Relaxed structures: Pnma Ni2Ge(001) on Pm-3n W(100)

4 cells of Ni2Ge(001) on 3 of W(100), with [100] along [010]; the film is strained by −0.2% and −0.4% in the plane and +0.5% along its normal. The learned potential PET-MAD placed the film on the substrate, for up to three pairs of terminations. DFT then relaxed up to 6 Å on each side of the interface, with the rest of the substrate held and the rest of the film rigid, and the same atoms of each slab alone.

The interface (32 Ge, 64 Ni and 60 W atoms), relaxed in r2SCAN+rVV10:
156
Lattice="5.037 0 0 0 15.1111 0 0 0 40.32" pbc="T T F"
W 5.032 2.516 7.063
W 5.032 7.553 7.063
W 5.032 12.59 7.063
W 0.002 0 8.026
W 0.002 5.037 8.026
W 0.002 10.074 8.026
W 2.521 1.248 8.266
W 2.522 3.786 8.266
W 2.521 6.285 8.266
W 2.522 8.823 8.266
W 2.521 11.322 8.266
W 2.522 13.86 8.266
W 0 2.517 9.442
W 0 7.554 9.442
W 0 12.591 9.442
W 1.252 0 10.691
W 2.519 2.519 10.713
W 1.252 5.037 10.691
W 3.79 5.035 10.692
W 2.519 7.556 10.713
W 1.252 10.074 10.691
W 3.79 10.072 10.692
W 2.519 12.593 10.713
W 3.79 15.109 10.692
W 0.001 2.517 11.978
W 0.001 7.554 11.978
W 0.001 12.591 11.978
W 0 0 13.218
W 2.519 1.259 13.218
W 2.519 3.778 13.218
W 0 5.037 13.218
W 2.519 6.296 13.218
W 2.519 8.815 13.218
W 0 10.074 13.218
W 2.519 11.333 13.218
W 2.519 13.852 13.218
W 5.033 7.556 14.466
W 5.035 2.518 14.576
W 0.01 12.598 14.551
W 1.257 0.004 15.712
W 3.795 0.005 15.717
W 2.514 2.543 15.731
W 1.246 5.035 15.723
W 3.769 5.035 15.725
W 2.506 7.567 15.681
W 1.265 10.089 15.73
W 3.797 10.085 15.727
W 2.538 12.582 15.7
W 5.008 7.587 16.961
W 5.03 2.518 17.239
W 0.03 12.611 17.196
W 2.517 1.216 18.025
W 2.534 13.82 18.037
W 2.482 6.297 18.12
W 2.536 8.801 18.131
W 5.011 5.117 18.171
W 0.041 10.115 18.242
W 2.576 11.299 18.204
W 2.511 3.769 18.334
W 0.014 15.069 18.392
Ni 0.371 7.669 19.289
Ni 1.139 1.873 19.934
Ni 1.287 12.687 19.931
Ni 3.862 13.009 19.957
Ni 3.675 1.789 20.086
Ni 1.238 5.537 20.249
Ni 3.697 5.625 20.258
Ni 3.854 9.385 20.283
Ni 1.466 9.839 20.251
Ni 2.317 14.88 20.395
Ge 4.897 3.674 20.535
Ni 2.378 7.595 20.82
Ge 4.935 15.068 21.02
Ni 2.412 3.638 21.14
Ge 4.849 11.25 21.077
Ge 4.928 7.32 21.438
Ge 2.49 13.06 22.142
Ni 5.034 2.005 22.232
Ge 2.378 1.664 22.301
Ni 0.136 13.158 22.254
Ni 5.013 5.196 22.362
Ni 0.132 9.381 22.385
Ge 2.491 9.45 22.414
Ge 2.381 5.584 22.453
Ni 3.627 14.98 23.14
Ni 3.558 7.47 23.308
Ni 3.674 11.309 23.278
Ni 3.514 3.593 23.43
Ni 1.14 15.057 23.59
Ni 1.083 7.389 23.713
Ni 1.188 11.263 23.738
Ni 1.112 3.615 23.858
Ge 4.832 1.75 24.526
Ge 4.886 13.144 24.537
Ge 4.829 5.547 24.593
Ge 4.862 9.347 24.603
Ni 2.465 1.713 24.841
Ni 2.455 9.328 24.841
Ni 2.481 13.15 24.78
Ni 2.45 5.564 24.865
Ni 4.201 3.671 25.76
Ni 4.201 7.449 25.76
Ni 4.201 11.227 25.76
Ni 4.201 15.004 25.76
Ge 1.877 3.657 26.151
Ge 1.877 7.435 26.151
Ge 1.877 11.212 26.151
Ge 1.877 14.99 26.151
Ni 0.582 1.779 26.828
Ni 0.582 5.557 26.828
Ni 0.582 9.335 26.828
Ni 0.582 13.113 26.828
Ni 3.099 1.779 27.431
Ni 3.099 5.557 27.431
Ni 3.099 9.335 27.431
Ni 3.099 13.112 27.431
Ge 4.394 3.657 28.11
Ge 4.394 7.435 28.11
Ge 4.394 11.212 28.11
Ge 4.394 14.99 28.11
Ni 1.675 3.663 28.479
Ni 1.675 7.441 28.479
Ni 1.675 11.219 28.479
Ni 1.675 14.997 28.479
Ni 4.997 1.769 29.385
Ni 4.997 5.546 29.385
Ni 4.997 9.324 29.385
Ni 4.997 13.102 29.385
Ge 2.302 1.773 29.754
Ge 2.302 5.55 29.754
Ge 2.302 9.328 29.754
Ge 2.302 13.106 29.754
Ni 3.586 3.66 30.424
Ni 3.586 7.438 30.424
Ni 3.586 11.216 30.424
Ni 3.586 14.993 30.424
Ni 1.08 3.661 30.934
Ni 1.08 7.439 30.934
Ni 1.08 11.216 30.934
Ni 1.08 14.994 30.934
Ge 4.941 1.771 31.792
Ge 4.941 5.548 31.792
Ge 4.941 9.326 31.792
Ge 4.941 13.104 31.792
Ni 2.554 1.771 32.117
Ni 2.554 5.549 32.117
Ni 2.554 9.327 32.117
Ni 2.554 13.105 32.117
Ni 4.196 3.66 32.857
Ni 4.196 7.438 32.857
Ni 4.196 11.216 32.857
Ni 4.196 14.993 32.857
Ge 1.729 3.66 33.303
Ge 1.729 7.438 33.303
Ge 1.729 11.216 33.303
Ge 1.729 14.994 33.303

The strained slab of Pnma Ni2Ge(001) alone (32 Ge and 64 Ni atoms), relaxed in r2SCAN+rVV10:
96
Lattice="5.037 0 0 0 15.1111 0 0 0 26.88" pbc="T T F"
Ni 0.781 1.793 6.787
Ni 0.781 5.571 6.787
Ni 0.781 9.349 6.787
Ni 0.781 13.127 6.787
Ni 3.162 1.793 7.186
Ni 3.162 5.571 7.186
Ni 3.162 9.349 7.186
Ni 3.162 13.127 7.186
Ge 4.499 3.682 7.356
Ge 4.499 7.46 7.356
Ge 4.499 11.238 7.357
Ge 4.499 15.016 7.358
Ni 1.747 3.682 8.051
Ni 1.747 7.46 8.051
Ni 1.747 11.238 8.051
Ni 1.748 15.016 8.051
Ni 5.011 1.794 9.005
Ni 5.011 5.571 9.005
Ni 5.011 9.349 9.005
Ni 5.011 13.126 9.005
Ge 2.33 1.793 9.34
Ge 2.33 5.571 9.34
Ge 2.33 9.349 9.34
Ge 2.33 13.127 9.34
Ni 3.635 3.682 10.033
Ni 3.635 7.46 10.033
Ni 3.635 11.238 10.033
Ni 3.636 15.015 10.033
Ni 1.121 3.681 10.598
Ni 1.121 7.459 10.598
Ni 1.121 11.237 10.599
Ni 1.121 15.014 10.598
Ge 4.834 1.796 11.307
Ge 4.834 5.573 11.307
Ge 4.834 9.351 11.307
Ge 4.834 13.129 11.307
Ni 2.501 1.788 11.696
Ni 2.5 5.565 11.696
Ni 2.501 9.343 11.696
Ni 2.501 13.121 11.696
Ni 4.211 3.688 12.55
Ni 4.211 7.466 12.55
Ni 4.211 11.243 12.55
Ni 4.211 15.021 12.55
Ge 1.887 3.674 12.942
Ge 1.887 7.451 12.942
Ge 1.887 11.229 12.942
Ge 1.887 15.007 12.942
Ni 0.591 1.796 13.618
Ni 0.591 5.574 13.618
Ni 0.591 9.352 13.618
Ni 0.591 13.13 13.618
Ni 3.109 1.796 14.222
Ni 3.109 5.574 14.222
Ni 3.109 9.351 14.222
Ni 3.109 13.129 14.222
Ge 4.403 3.674 14.901
Ge 4.403 7.452 14.901
Ge 4.403 11.229 14.901
Ge 4.403 15.007 14.901
Ni 1.684 3.68 15.269
Ni 1.684 7.458 15.269
Ni 1.684 11.236 15.269
Ni 1.684 15.014 15.269
Ni 5.006 1.785 16.175
Ni 5.006 5.563 16.175
Ni 5.006 9.341 16.175
Ni 5.006 13.119 16.175
Ge 2.311 1.79 16.544
Ge 2.311 5.567 16.544
Ge 2.311 9.345 16.544
Ge 2.311 13.123 16.544
Ni 3.596 3.677 17.214
Ni 3.596 7.455 17.214
Ni 3.596 11.232 17.214
Ni 3.596 15.01 17.214
Ni 1.09 3.678 17.725
Ni 1.09 7.455 17.725
Ni 1.09 11.233 17.725
Ni 1.09 15.011 17.725
Ge 4.95 1.788 18.582
Ge 4.95 5.565 18.582
Ge 4.95 9.343 18.582
Ge 4.95 13.121 18.582
Ni 2.564 1.788 18.907
Ni 2.564 5.566 18.907
Ni 2.564 9.344 18.907
Ni 2.564 13.122 18.907
Ni 4.206 3.677 19.648
Ni 4.206 7.455 19.648
Ni 4.206 11.232 19.648
Ni 4.206 15.01 19.648
Ge 1.738 3.677 20.093
Ge 1.738 7.455 20.093
Ge 1.738 11.233 20.093
Ge 1.738 15.011 20.093

The interface (32 Ge, 64 Ni and 60 W atoms), relaxed in r2SCAN+rVV10:
156
Lattice="5.037 0 0 0 15.1111 0 0 0 40.32" pbc="T T F"
W 2.52 2.518 7.353
W 2.52 7.556 7.353
W 2.52 12.592 7.353
W 3.787 0.003 7.474
W 1.271 5.031 7.477
W 3.787 5.04 7.474
W 1.271 10.068 7.477
W 3.787 10.077 7.474
W 1.271 15.105 7.477
W 0 2.517 8.337
W 0 7.554 8.337
W 0 12.591 8.337
W 0.002 0 9.811
W 2.518 1.267 9.805
W 2.521 3.767 9.805
W 0.002 5.037 9.811
W 2.518 6.304 9.805
W 2.521 8.804 9.805
W 0.002 10.074 9.811
W 2.518 11.341 9.805
W 2.521 13.841 9.805
W 0.001 2.519 10.978
W 0.001 7.556 10.978
W 0.001 12.592 10.978
W 1.259 0 12.28
W 3.778 0 12.28
W 2.519 2.519 12.28
W 1.259 5.037 12.28
W 3.778 5.037 12.28
W 2.519 7.556 12.28
W 1.259 10.074 12.28
W 3.778 10.074 12.28
W 2.519 12.593 12.28
W 0.002 2.523 13.55
W 0.001 7.552 13.55
W 5.032 12.593 13.506
W 5.035 0.007 14.774
W 2.505 1.267 14.808
W 2.517 3.776 14.8
W 5.022 5.037 14.794
W 2.514 6.299 14.799
W 2.505 8.807 14.809
W 5.035 10.067 14.774
W 2.506 11.331 14.774
W 2.506 13.855 14.774
W 5.032 12.592 16.008
W 5.004 2.504 16.123
W 5.004 7.57 16.123
W 1.377 5.034 17.162
W 3.767 10.138 17.217
W 3.768 15.047 17.216
W 1.23 10.13 17.259
W 2.5 12.593 17.278
W 1.231 15.055 17.259
W 2.444 2.502 17.37
W 3.887 5.043 17.378
W 2.443 7.571 17.371
W 4.958 12.593 18.499
W 4.726 1.908 18.692
W 4.727 8.168 18.691
Ni 0.829 3.846 19.278
Ni 0.827 6.228 19.276
Ni 2.728 11.187 19.391
Ni 2.728 14.001 19.39
Ni 3.2 3.643 19.573
Ni 3.199 6.435 19.575
Ge 2.042 1.198 19.655
Ge 2.043 8.879 19.654
Ni 0.179 10.455 19.801
Ni 0.179 14.732 19.802
Ge 1.497 12.593 20.802
Ni 4.572 5.038 20.948
Ni 4.074 12.594 20.941
Ni 3.869 1.306 21.002
Ni 3.868 8.769 21.002
Ge 2.033 5.038 21.101
Ni 1.847 2.725 21.619
Ni 1.845 7.353 21.616
Ni 1.965 10.436 21.752
Ni 1.966 14.75 21.752
Ge 4.407 3.139 22.204
Ge 4.405 6.937 22.204
Ge 4.363 10.674 22.182
Ge 4.364 14.513 22.182
Ni 0.755 5.037 23.039
Ni 0.623 12.592 22.964
Ni 0.533 1.233 23.071
Ni 0.533 8.84 23.07
Ni 3.262 5.036 23.387
Ni 3.135 12.593 23.42
Ni 3.115 1.275 23.508
Ni 3.115 8.8 23.508
Ge 1.879 3.161 24.115
Ge 1.877 6.92 24.113
Ge 1.85 10.711 24.14
Ge 1.849 14.481 24.14
Ni 4.56 3.146 24.579
Ni 4.559 6.92 24.579
Ni 4.537 10.716 24.561
Ni 4.537 14.46 24.561
Ni 1.279 1.267 25.43
Ni 1.279 5.045 25.43
Ni 1.279 8.823 25.43
Ni 1.279 12.6 25.43
Ge 3.992 1.253 25.822
Ge 3.992 5.031 25.822
Ge 3.992 8.808 25.822
Ge 3.992 12.586 25.822
Ni 2.696 3.153 26.499
Ni 2.696 6.931 26.499
Ni 2.696 10.709 26.499
Ni 2.696 14.487 26.499
Ni 0.177 3.153 27.102
Ni 0.177 6.931 27.102
Ni 0.177 10.708 27.102
Ni 0.177 14.486 27.102
Ge 1.471 1.253 27.781
Ge 1.471 5.031 27.781
Ge 1.471 8.808 27.781
Ge 1.471 12.586 27.781
Ni 3.789 1.259 28.15
Ni 3.789 5.037 28.15
Ni 3.789 8.815 28.15
Ni 3.789 12.593 28.15
Ni 2.074 3.142 29.055
Ni 2.074 6.92 29.055
Ni 2.074 10.698 29.055
Ni 2.074 14.476 29.055
Ge 4.416 3.146 29.424
Ge 4.416 6.924 29.424
Ge 4.416 10.702 29.424
Ge 4.416 14.48 29.424
Ni 0.664 1.256 30.094
Ni 0.664 5.034 30.094
Ni 0.664 8.812 30.094
Ni 0.664 12.589 30.094
Ni 3.195 1.257 30.605
Ni 3.195 5.035 30.605
Ni 3.195 8.812 30.605
Ni 3.195 12.59 30.605
Ge 2.018 3.144 31.462
Ge 2.018 6.922 31.462
Ge 2.018 10.7 31.462
Ge 2.018 14.478 31.462
Ni 4.669 3.145 31.788
Ni 4.669 6.923 31.788
Ni 4.669 10.701 31.788
Ni 4.669 14.479 31.788
Ni 1.274 1.256 32.528
Ni 1.274 5.034 32.528
Ni 1.274 8.812 32.528
Ni 1.274 12.589 32.528
Ge 3.843 1.256 32.974
Ge 3.843 5.034 32.974
Ge 3.843 8.812 32.974
Ge 3.843 12.59 32.974

The interface (32 Ge, 64 Ni and 60 W atoms), relaxed in r2SCAN+rVV10:
156
Lattice="5.037 0 0 0 15.1111 0 0 0 40.32" pbc="T T F"
W 5.032 2.516 7.139
W 5.032 7.553 7.139
W 5.032 12.59 7.139
W 0.002 0 8.102
W 0.002 5.037 8.102
W 0.002 10.074 8.102
W 2.521 1.248 8.342
W 2.522 3.786 8.342
W 2.521 6.285 8.342
W 2.522 8.823 8.342
W 2.521 11.322 8.342
W 2.522 13.86 8.342
W 0 2.517 9.518
W 0 7.554 9.518
W 0 12.591 9.518
W 1.252 0 10.768
W 2.519 2.519 10.79
W 1.252 5.037 10.768
W 3.79 5.035 10.768
W 2.519 7.556 10.79
W 1.252 10.074 10.768
W 3.79 10.072 10.768
W 2.519 12.593 10.79
W 3.79 15.109 10.768
W 0.001 2.517 12.054
W 0.001 7.554 12.054
W 0.001 12.591 12.054
W 0 0 13.294
W 2.519 1.259 13.294
W 2.519 3.778 13.294
W 0 5.037 13.294
W 2.519 6.296 13.294
W 2.519 8.815 13.294
W 0 10.074 13.294
W 2.519 11.333 13.294
W 2.519 13.852 13.294
W 0.003 2.519 14.619
W 0.001 7.551 14.586
W 0.001 12.597 14.586
W 1.248 0.004 15.824
W 3.79 0.008 15.831
W 2.522 2.519 15.75
W 1.248 5.033 15.824
W 3.79 5.029 15.83
W 2.518 7.548 15.793
W 1.269 10.074 15.767
W 3.786 10.074 15.76
W 2.518 12.6 15.793
W 5.025 7.509 17.134
W 5.026 12.639 17.135
W 5.026 2.518 17.254
W 2.529 1.249 18.119
W 2.53 3.788 18.119
W 2.494 6.282 18.221
W 2.58 8.813 18.227
W 0.061 10.074 18.172
W 2.581 11.335 18.228
W 2.494 13.866 18.221
W 0.056 0.103 18.617
W 0.057 4.935 18.615
Ni 0.673 7.652 19.498
Ni 0.675 12.496 19.499
Ni 0.998 2.518 19.783
Ge 3.735 2.517 20.118
Ni 1.296 10.073 20.221
Ge 3.927 6.426 20.383
Ge 3.825 10.072 20.407
Ge 3.926 13.719 20.382
Ni 2.37 0.459 20.613
Ni 2.37 4.574 20.615
Ni 2.514 8.129 21.038
Ni 2.514 12.015 21.04
Ni 4.931 0.672 21.357
Ni 4.93 4.363 21.359
Ni 4.974 8.239 21.734
Ni 4.974 11.907 21.733
Ge 1.23 6.264 22.049
Ge 1.238 2.517 22.13
Ge 1.23 13.882 22.051
Ni 3.542 2.517 22.535
Ge 1.268 10.072 22.494
Ni 3.557 6.237 22.645
Ni 3.558 13.908 22.645
Ni 3.565 10.073 22.751
Ni 1.824 0.631 23.39
Ni 1.823 4.404 23.39
Ni 1.824 8.079 23.515
Ni 1.825 12.065 23.515
Ge 4.158 0.669 23.847
Ge 4.157 4.364 23.847
Ge 4.133 8.131 23.935
Ge 4.134 12.013 23.935
Ni 0.437 2.516 24.503
Ni 0.415 6.229 24.539
Ni 0.416 13.914 24.537
Ni 0.369 10.069 24.646
Ni 2.938 2.515 25.128
Ni 2.927 6.276 25.171
Ni 2.908 10.072 25.194
Ni 2.928 13.866 25.171
Ge 1.64 0.632 25.836
Ge 1.64 4.41 25.836
Ge 1.64 8.187 25.836
Ge 1.64 11.965 25.836
Ni 4.355 0.617 26.227
Ni 4.355 4.395 26.227
Ni 4.355 8.173 26.227
Ni 4.355 11.95 26.227
Ni 1.03 2.526 27.086
Ni 1.03 6.304 27.086
Ni 1.03 10.081 27.086
Ni 1.03 13.859 27.086
Ge 3.743 2.511 27.477
Ge 3.743 6.289 27.477
Ge 3.743 10.067 27.477
Ge 3.743 13.845 27.477
Ni 2.448 0.634 28.154
Ni 2.448 4.412 28.154
Ni 2.448 8.19 28.154
Ni 2.448 11.967 28.154
Ni 4.983 0.63 28.7
Ni 4.983 4.408 28.7
Ni 4.983 8.186 28.7
Ni 4.983 11.964 28.7
Ge 1.205 2.519 29.471
Ge 1.205 6.297 29.471
Ge 1.205 10.075 29.471
Ge 1.205 13.853 29.471
Ni 3.54 2.521 29.795
Ni 3.54 6.299 29.795
Ni 3.54 10.077 29.795
Ni 3.54 13.854 29.795
Ni 1.822 0.631 30.704
Ni 1.822 4.409 30.704
Ni 1.822 8.186 30.704
Ni 1.822 11.964 30.704
Ge 4.221 0.632 30.997
Ge 4.221 4.41 30.997
Ge 4.221 8.187 30.997
Ge 4.221 11.965 30.997
Ni 0.459 2.521 31.938
Ni 0.459 6.299 31.938
Ni 0.459 10.077 31.938
Ni 0.459 13.855 31.938
Ni 2.947 2.521 32.236
Ni 2.947 6.299 32.236
Ni 2.947 10.077 32.236
Ni 2.947 13.855 32.236
Ge 1.722 0.632 33.123
Ge 1.722 4.41 33.123
Ge 1.722 8.188 33.123
Ge 1.722 11.966 33.123
Ni 4.319 0.632 33.225
Ni 4.319 4.409 33.225
Ni 4.319 8.187 33.225
Ni 4.319 11.965 33.225

The strained slab of Pnma Ni2Ge(001) alone (32 Ge and 64 Ni atoms), relaxed in r2SCAN+rVV10:
96
Lattice="5.037 0 0 0 15.1111 0 0 0 26.88" pbc="T T F"
Ni 0.987 2.516 6.868
Ni 0.987 6.294 6.868
Ni 0.987 10.072 6.868
Ni 0.987 13.85 6.868
Ge 3.601 2.516 6.959
Ge 3.6 6.294 6.959
Ge 3.601 10.072 6.959
Ge 3.601 13.849 6.959
Ni 2.359 0.627 7.838
Ni 2.358 4.405 7.837
Ni 2.358 8.183 7.837
Ni 2.359 11.961 7.838
Ni 4.842 0.627 8.144
Ni 4.841 4.405 8.143
Ni 4.841 8.183 8.143
Ni 4.842 11.961 8.144
Ge 1.125 2.516 9.091
Ge 1.125 6.294 9.09
Ge 1.125 10.071 9.091
Ge 1.125 13.849 9.091
Ni 3.528 2.516 9.397
Ni 3.528 6.294 9.397
Ni 3.528 10.071 9.397
Ni 3.528 13.849 9.397
Ni 1.82 0.627 10.287
Ni 1.821 4.405 10.287
Ni 1.821 8.182 10.287
Ni 1.821 11.96 10.287
Ge 4.148 0.627 10.636
Ge 4.148 4.405 10.636
Ge 4.148 8.182 10.636
Ge 4.148 11.96 10.636
Ni 0.374 2.515 11.357
Ni 0.374 6.292 11.357
Ni 0.374 10.07 11.357
Ni 0.374 13.848 11.357
Ni 2.908 2.515 11.948
Ni 2.908 6.293 11.948
Ni 2.908 10.07 11.948
Ni 2.908 13.848 11.948
Ge 1.617 0.631 12.624
Ge 1.617 4.409 12.624
Ge 1.617 8.187 12.624
Ge 1.617 11.964 12.624
Ni 4.332 0.616 13.015
Ni 4.332 4.394 13.015
Ni 4.332 8.172 13.015
Ni 4.332 11.95 13.015
Ni 1.008 2.525 13.874
Ni 1.008 6.303 13.874
Ni 1.008 10.08 13.874
Ni 1.008 13.858 13.874
Ge 3.721 2.511 14.265
Ge 3.721 6.288 14.265
Ge 3.721 10.066 14.265
Ge 3.721 13.844 14.265
Ni 2.425 0.633 14.942
Ni 2.425 4.411 14.942
Ni 2.425 8.189 14.942
Ni 2.425 11.967 14.942
Ni 4.961 0.629 15.489
Ni 4.961 4.407 15.489
Ni 4.961 8.185 15.489
Ni 4.961 11.963 15.489
Ge 1.183 2.518 16.259
Ge 1.183 6.296 16.259
Ge 1.183 10.074 16.259
Ge 1.183 13.852 16.259
Ni 3.518 2.52 16.583
Ni 3.518 6.298 16.583
Ni 3.518 10.076 16.583
Ni 3.518 13.854 16.583
Ni 1.8 0.63 17.492
Ni 1.8 4.408 17.492
Ni 1.8 8.185 17.492
Ni 1.8 11.963 17.492
Ge 4.198 0.631 17.785
Ge 4.198 4.409 17.785
Ge 4.198 8.187 17.785
Ge 4.198 11.964 17.785
Ni 0.437 2.52 18.726
Ni 0.437 6.298 18.726
Ni 0.437 10.076 18.726
Ni 0.437 13.854 18.726
Ni 2.924 2.52 19.024
Ni 2.924 6.298 19.024
Ni 2.924 10.076 19.024
Ni 2.924 13.854 19.024
Ge 1.7 0.631 19.911
Ge 1.7 4.409 19.911
Ge 1.7 8.187 19.911
Ge 1.7 11.965 19.911
Ni 4.297 0.631 20.013
Ni 4.297 4.409 20.013
Ni 4.297 8.186 20.013
Ni 4.297 11.964 20.013
